Relaxed structures: Ba3Mg2Cu2Sb4

In Ba3Mg2Cu2Sb4, one Ba atom in 12 (12-fold site) was replaced by Rb, Sr or La. All runs used one cell of 44 atoms, in which the atoms and the lattice relaxed.

Ba3Mg2Cu2Sb4 (P-3m1), relaxed in r2SCAN+D3(BJ)-ATM:
{"group": "P-3m1", "cell": {"a": 4.659, "c": 17.63}, "sites": [["Ba", "1a", 0, 0, 0], ["Ba", "2c", 0, 0, 0.2661], ["Cu", "2d", "1/3", "2/3", 0.8665], ["Mg", "2d", "1/3", "2/3", 0.4436], ["Sb", "2d", "1/3", "2/3", 0.1329], ["Sb", "2d", "1/3", "2/3", 0.6079]]}

Rb substituting for Ba (12-fold site) in Ba3Mg2Cu2Sb4 (P-3m1), 1 in 12, relaxed in r2SCAN:
{"group": "P-3m1", "cell": {"a": 9.32, "c": 17.965}, "sites": [["Ba", "2c", 0, 0, 0.2673], ["Ba", "3e", 0, 0.5, 0], ["Ba", "6i", 0.0002, 0.5001, 0.7314], ["Cu", "2d", "1/3", "2/3", 0.1376], ["Cu", "6i", 0.1665, 0.3329, 0.864], ["Mg", "2d", "1/3", "2/3", 0.5556], ["Mg", "6i", 0.1667, 0.3333, 0.4445], ["Rb", "1a", 0, 0, 0], ["Sb", "2d", "1/3", "2/3", 0.3936], ["Sb", "2d", "1/3", "2/3", 0.8665], ["Sb", "6i", 0.1665, 0.3331, 0.6066], ["Sb", "6i", 0.1677, 0.3353, 0.1365]]}

Rb substituting for Ba (12-fold site) in Ba3Mg2Cu2Sb4 (P-3m1), 1 in 12, relaxed in PBEsol:
{"group": "P-3m1", "cell": {"a": 9.225, "c": 17.661}, "sites": [["Ba", "2c", 0, 0, 0.2662], ["Ba", "3e", 0, 0.5, 0], ["Ba", "6i", 0.0003, 0.5002, 0.7325], ["Cu", "2d", "1/3", "2/3", 0.1375], ["Cu", "6i", 0.1666, 0.3332, 0.8638], ["Mg", "2d", "1/3", "2/3", 0.5558], ["Mg", "6i", 0.1667, 0.3333, 0.4443], ["Rb", "1a", 0, 0, 0], ["Sb", "2d", "1/3", "2/3", 0.3911], ["Sb", "2d", "1/3", "2/3", 0.8671], ["Sb", "6i", 0.1665, 0.333, 0.609], ["Sb", "6i", 0.1676, 0.3352, 0.1361]]}

Rb substituting for Ba (12-fold site) in Ba3Mg2Cu2Sb4 (P-3m1), 1 in 12, relaxed in r2SCAN+D3(BJ)-ATM:
{"group": "P-3m1", "cell": {"a": 9.276, "c": 17.843}, "sites": [["Ba", "2c", 0, 0, 0.2672], ["Ba", "3e", 0, 0.5, 0], ["Ba", "6i", 0.0002, 0.5001, 0.7316], ["Cu", "2d", "1/3", "2/3", 0.1373], ["Cu", "6i", 0.1664, 0.3329, 0.8643], ["Mg", "2d", "1/3", "2/3", 0.5556], ["Mg", "6i", 0.1667, 0.3333, 0.4445], ["Rb", "1a", 0, 0, 0], ["Sb", "2d", "1/3", "2/3", 0.3933], ["Sb", "2d", "1/3", "2/3", 0.8666], ["Sb", "6i", 0.1665, 0.3331, 0.6069], ["Sb", "6i", 0.1676, 0.3352, 0.1362]]}

Rb substituting for Ba (12-fold site) in Ba3Mg2Cu2Sb4 (P-3m1), 1 in 12, relaxed in HSE06:
{"group": "P-3m1", "cell": {"a": 9.36, "c": 17.88}, "sites": [["Ba", "2c", 0, 0, 0.2675], ["Ba", "3e", 0, 0.5, 0], ["Ba", "6i", 0.0001, 0.5, 0.7313], ["Cu", "2d", "1/3", "2/3", 0.1379], ["Cu", "6i", 0.1661, 0.3322, 0.8642], ["Mg", "2d", "1/3", "2/3", 0.556], ["Mg", "6i", 0.1667, 0.3333, 0.4441], ["Rb", "1a", 0, 0, 0], ["Sb", "2d", "1/3", "2/3", 0.3934], ["Sb", "2d", "1/3", "2/3", 0.8668], ["Sb", "6i", 0.1665, 0.3331, 0.6069], ["Sb", "6i", 0.168, 0.3359, 0.1368]]}

Sr substituting for Ba (12-fold site) in Ba3Mg2Cu2Sb4 (P-3m1), 1 in 12, relaxed in r2SCAN:
{"group": "P-3m1", "cell": {"a": 9.35, "c": 17.672}, "sites": [["Ba", "2c", 0, 0, 0.2655], ["Ba", "3e", 0, 0.5, 0], ["Ba", "6i", 0, 0.5, 0.2649], ["Cu", "2d", "1/3", "2/3", 0.1308], ["Cu", "6i", 0.166, 0.3319, 0.8686], ["Mg", "2d", "1/3", "2/3", 0.5565], ["Mg", "6i", 0.1667, 0.3333, 0.4434], ["Sb", "2d", "1/3", "2/3", 0.3917], ["Sb", "2d", "1/3", "2/3", 0.8674], ["Sb", "6i", 0.1651, 0.3302, 0.1307], ["Sb", "6i", 0.1668, 0.3335, 0.608], ["Sr", "1a", 0, 0, 0]]}

Sr substituting for Ba (12-fold site) in Ba3Mg2Cu2Sb4 (P-3m1), 1 in 12, relaxed in PBEsol:
{"group": "P-3m1", "cell": {"a": 9.256, "c": 17.356}, "sites": [["Ba", "2c", 0, 0, 0.2644], ["Ba", "3e", 0, 0.5, 0], ["Ba", "6i", 0.0001, 0.5, 0.2637], ["Cu", "2d", "1/3", "2/3", 0.1305], ["Cu", "6i", 0.1661, 0.3322, 0.8688], ["Mg", "2d", "1/3", "2/3", 0.5568], ["Mg", "6i", 0.1667, 0.3333, 0.4431], ["Sb", "2d", "1/3", "2/3", 0.3891], ["Sb", "2d", "1/3", "2/3", 0.8682], ["Sb", "6i", 0.1652, 0.3304, 0.1302], ["Sb", "6i", 0.1668, 0.3336, 0.6105], ["Sr", "1a", 0, 0, 0]]}

Sr substituting for Ba (12-fold site) in Ba3Mg2Cu2Sb4 (P-3m1), 1 in 12, relaxed in r2SCAN+D3(BJ)-ATM:
{"group": "P-3m1", "cell": {"a": 9.306, "c": 17.552}, "sites": [["Ba", "2c", 0, 0, 0.2653], ["Ba", "3e", 0, 0.5, 0], ["Ba", "6i", 0.0001, 0.5001, 0.2647], ["Cu", "2d", "1/3", "2/3", 0.1305], ["Cu", "6i", 0.166, 0.332, 0.8688], ["Mg", "2d", "1/3", "2/3", 0.5565], ["Mg", "6i", "1/6", 0.3333, 0.4434], ["Sb", "2d", "1/3", "2/3", 0.3913], ["Sb", "2d", "1/3", "2/3", 0.8676], ["Sb", "6i", 0.1651, 0.3302, 0.1305], ["Sb", "6i", 0.1668, 0.3336, 0.6084], ["Sr", "1a", 0, 0, 0]]}

Sr substituting for Ba (12-fold site) in Ba3Mg2Cu2Sb4 (P-3m1), 1 in 12, relaxed in HSE06:
{"group": "P-3m1", "cell": {"a": 9.386, "c": 17.59}, "sites": [["Ba", "2c", 0, 0, 0.2656], ["Ba", "3e", 0, 0.5, 0], ["Ba", "6i", 0.0001, 0.5001, 0.7349], ["Cu", "2d", "1/3", "2/3", 0.1308], ["Cu", "6i", 0.166, 0.332, 0.8687], ["Mg", "2d", "1/3", "2/3", 0.5569], ["Mg", "6i", 0.1667, 0.3334, 0.4429], ["Sb", "2d", "1/3", "2/3", 0.3913], ["Sb", "2d", "1/3", "2/3", 0.8674], ["Sb", "6i", 0.1653, 0.3306, 0.1308], ["Sb", "6i", 0.1668, 0.3335, 0.6083], ["Sr", "1a", 0, 0, 0]]}

La substituting for Ba (12-fold site) in Ba3Mg2Cu2Sb4 (P-3m1), 1 in 12, spin-polarized, relaxed in r2SCAN:
{"group": "P-3m1", "cell": {"a": 9.341, "c": 17.606}, "sites": [["Ba", "2c", 0, 0, 0.2651], ["Ba", "3e", 0, 0.5, 0], ["Ba", "6i", 0.0003, 0.5002, 0.2638], ["Cu", "2d", "1/3", "2/3", 0.1265], ["Cu", "6i", 0.1655, 0.331, 0.8736], ["La", "1a", 0, 0, 0], ["Mg", "2d", "1/3", "2/3", 0.5568], ["Mg", "6i", 0.1666, 0.3333, 0.4432], ["Sb", "2d", "1/3", "2/3", 0.3912], ["Sb", "2d", "1/3", "2/3", 0.8669], ["Sb", "6i", 0.1637, 0.3274, 0.128], ["Sb", "6i", 0.1668, 0.3336, 0.6085]]}

La substituting for Ba (12-fold site) in Ba3Mg2Cu2Sb4 (P-3m1), 1 in 12, spin-polarized, relaxed in PBEsol:
{"group": "P-3m1", "cell": {"a": 9.252, "c": 17.261}, "sites": [["Ba", "2c", 0, 0, 0.2638], ["Ba", "3e", 0, 0.5, 0], ["Ba", "6i", 0.0007, 0.5004, 0.2625], ["Cu", "2d", "1/3", "2/3", 0.1258], ["Cu", "6i", 0.1657, 0.3314, 0.8742], ["La", "1a", 0, 0, 0], ["Mg", "2d", "1/3", "2/3", 0.5574], ["Mg", "6i", 0.1666, 0.3332, 0.4428], ["Sb", "2d", "1/3", "2/3", 0.3889], ["Sb", "2d", "1/3", "2/3", 0.8676], ["Sb", "6i", 0.1638, 0.3277, 0.1268], ["Sb", "6i", 0.1668, 0.3336, 0.6112]]}

La substituting for Ba (12-fold site) in Ba3Mg2Cu2Sb4 (P-3m1), 1 in 12, spin-polarized, relaxed in r2SCAN+D3(BJ)-ATM:
{"group": "P-3m1", "cell": {"a": 9.296, "c": 17.487}, "sites": [["Ba", "2c", 0, 0, 0.265], ["Ba", "3e", 0, 0.5, 0], ["Ba", "6i", 0.0005, 0.5003, 0.2637], ["Cu", "2d", "1/3", "2/3", 0.1263], ["Cu", "6i", 0.1656, 0.3312, 0.8736], ["La", "1a", 0, 0, 0], ["Mg", "2d", "1/3", "2/3", 0.5569], ["Mg", "6i", 0.1666, 0.3333, 0.4432], ["Sb", "2d", "1/3", "2/3", 0.391], ["Sb", "2d", "1/3", "2/3", 0.867], ["Sb", "6i", 0.1638, 0.3276, 0.1278], ["Sb", "6i", 0.1668, 0.3336, 0.6088]]}

La substituting for Ba (12-fold site) in Ba3Mg2Cu2Sb4 (P-3m1), 1 in 12, spin-polarized, relaxed in HSE06:
{"group": "P-3m1", "cell": {"a": 9.38, "c": 17.486}, "sites": [["Ba", "2c", 0, 0, 0.2649], ["Ba", "3e", 0, 0.5, 0], ["Ba", "6i", 0.0001, 0.5001, 0.2639], ["Cu", "2d", "1/3", "2/3", 0.126], ["Cu", "6i", 0.1659, 0.3318, 0.8733], ["La", "1a", 0, 0, 0], ["Mg", "2d", "1/3", "2/3", 0.5575], ["Mg", "6i", 0.1666, 0.3332, 0.4426], ["Sb", "2d", "1/3", "2/3", 0.3907], ["Sb", "2d", "1/3", "2/3", 0.8671], ["Sb", "6i", 0.1635, 0.327, 0.1274], ["Sb", "6i", 0.1668, 0.3336, 0.6089]]}
